Relaxed structures from a DFT study of AlH3(N(CH3)3) adsorbed on Ni(111)

They can include metastable forms and reference structures, such as a clean host or a free molecule. Learned potentials proposed many of the starting structures, and made any amorphous part.

A slab (AlC3H12NNi64, net moment 38.7 μB), relaxed in rev-vdW-DF2 with the first 32 atoms held:
81
Lattice="9.8909 0 0 -4.9455 8.5658 0 0 0 25" pbc="T T F"
Ni 0 0 6
Ni 2.473 0 6
Ni 4.946 0 6
Ni 7.418 0 6
Ni -1.236 2.141 6
Ni 1.236 2.141 6
Ni 3.709 2.141 6
Ni 6.182 2.141 6
Ni -2.473 4.283 6
Ni 0 4.283 6
Ni 2.473 4.283 6
Ni 4.946 4.283 6
Ni -3.709 6.424 6
Ni -1.236 6.424 6
Ni 1.236 6.424 6
Ni 3.709 6.424 6
Ni 0 1.428 8.019
Ni 2.473 1.428 8.019
Ni 4.946 1.428 8.019
Ni 7.418 1.428 8.019
Ni -1.236 3.569 8.019
Ni 1.236 3.569 8.019
Ni 3.709 3.569 8.019
Ni 6.182 3.569 8.019
Ni -2.473 5.71 8.019
Ni 0 5.71 8.019
Ni 2.473 5.71 8.019
Ni 4.946 5.71 8.019
Ni -3.709 7.852 8.019
Ni -1.236 7.852 8.019
Ni 1.236 7.852 8.019
Ni 3.709 7.852 8.019
Ni 1.246 0.708 10.028
Ni 3.72 0.704 10.031
Ni 6.184 0.704 10.032
Ni 8.657 0.708 10.028
Ni 4.953 2.848 10.032
Ni 0.006 2.856 10.028
Ni 2.479 2.851 10.032
Ni 7.426 2.851 10.033
Ni -1.226 5 10.031
Ni 1.241 4.999 10.031
Ni 3.714 4.994 10.032
Ni 6.192 4.994 10.032
Ni -2.459 7.134 10.031
Ni 2.473 7.133 10.031
Ni 4.952 7.135 10.032
Ni 0.007 7.134 10.078
Ni 0.008 0.002 12.033
Ni 2.455 0.01 12.017
Ni 7.452 0.008 12.019
Ni -1.221 2.133 12.033
Ni 1.239 2.134 12.033
Ni 3.701 2.164 12.031
Ni 6.208 2.163 12.033
Ni 0.01 4.249 12.019
Ni 2.5 4.249 12.034
Ni 7.413 4.249 12.033
Ni 4.956 4.277 12.033
Ni 3.752 6.418 12.034
Ni 6.158 6.42 12.032
Ni 4.954 0.104 12.083
Ni -1.322 6.365 12.08
Ni 1.342 6.363 12.08
H 4.965 0.394 13.618
H -1.577 6.208 13.611
H 1.601 6.218 13.615
Al 0.01 7.128 13.754
H 3.719 0.287 15.843
H -0.894 5.199 15.834
N -0.004 7.122 15.756
H -2.115 7.305 15.83
H 6.154 0.292 15.866
H 0.891 5.203 15.851
H 2.104 7.314 15.869
C -0.006 5.711 16.229
C -1.231 7.823 16.224
C 1.21 7.827 16.247
H -0.016 5.687 17.331
H -1.258 7.83 17.326
H 1.218 7.834 17.349

A slab (AlC3H12NNi64, net moment 38.7 μB), relaxed in rev-vdW-DF2 with the first 32 atoms held:
81
Lattice="9.8909 0 0 -4.9455 8.5658 0 0 0 25" pbc="T T F"
Ni 0 0 6
Ni 2.473 0 6
Ni 4.946 0 6
Ni 7.418 0 6
Ni -1.236 2.141 6
Ni 1.236 2.141 6
Ni 3.709 2.141 6
Ni 6.182 2.141 6
Ni -2.473 4.283 6
Ni 0 4.283 6
Ni 2.473 4.283 6
Ni 4.946 4.283 6
Ni -3.709 6.424 6
Ni -1.236 6.424 6
Ni 1.236 6.424 6
Ni 3.709 6.424 6
Ni 0 1.428 8.019
Ni 2.473 1.428 8.019
Ni 4.946 1.428 8.019
Ni 7.418 1.428 8.019
Ni -1.236 3.569 8.019
Ni 1.236 3.569 8.019
Ni 3.709 3.569 8.019
Ni 6.182 3.569 8.019
Ni -2.473 5.71 8.019
Ni 0 5.71 8.019
Ni 2.473 5.71 8.019
Ni 4.946 5.71 8.019
Ni -3.709 7.852 8.019
Ni -1.236 7.852 8.019
Ni 1.236 7.852 8.019
Ni 3.709 7.852 8.019
Ni 1.244 0.709 10.022
Ni 6.186 0.708 10.023
Ni 8.66 0.709 10.028
Ni 2.481 2.846 10.033
Ni 4.951 2.846 10.032
Ni 0.007 2.852 10.028
Ni 7.425 2.852 10.028
Ni -1.229 4.995 10.023
Ni 1.24 4.997 10.032
Ni 3.716 4.992 10.03
Ni 6.193 4.997 10.032
Ni 2.474 7.135 10.032
Ni 4.958 7.135 10.033
Ni 3.716 0.699 10.054
Ni -2.456 7.14 10.054
Ni -0.002 7.139 10.055
Ni -1.228 2.136 12.029
Ni 1.228 2.159 12.028
Ni 3.718 2.171 12.028
Ni 6.208 2.16 12.029
Ni 0.023 4.251 12.029
Ni 2.488 4.28 12.032
Ni 4.951 4.28 12.033
Ni 7.415 4.251 12.029
Ni 1.279 6.4 12.03
Ni 3.719 6.413 12.032
Ni 6.161 6.402 12.028
Ni 2.512 8.562 12.029
Ni 4.925 8.564 12.028
Ni 2.395 0.044 12.082
Ni 5.043 0.044 12.084
Ni -1.226 6.318 12.084
H 2.137 0.194 13.617
H 5.306 0.186 13.619
H -1.216 6.018 13.619
Al -1.226 7.845 13.767
N -1.231 7.849 15.769
H 2.809 1.199 15.854
H 4.594 1.21 15.859
H -2.437 6.108 15.862
H -0.003 6.124 15.868
H -3.34 7.648 15.855
H 0.88 7.675 15.867
C 3.704 0.694 16.242
C -2.448 7.137 16.244
C -0.007 7.153 16.25
H 3.701 0.717 17.345
H -2.469 7.13 17.346
H 0.008 7.146 17.353
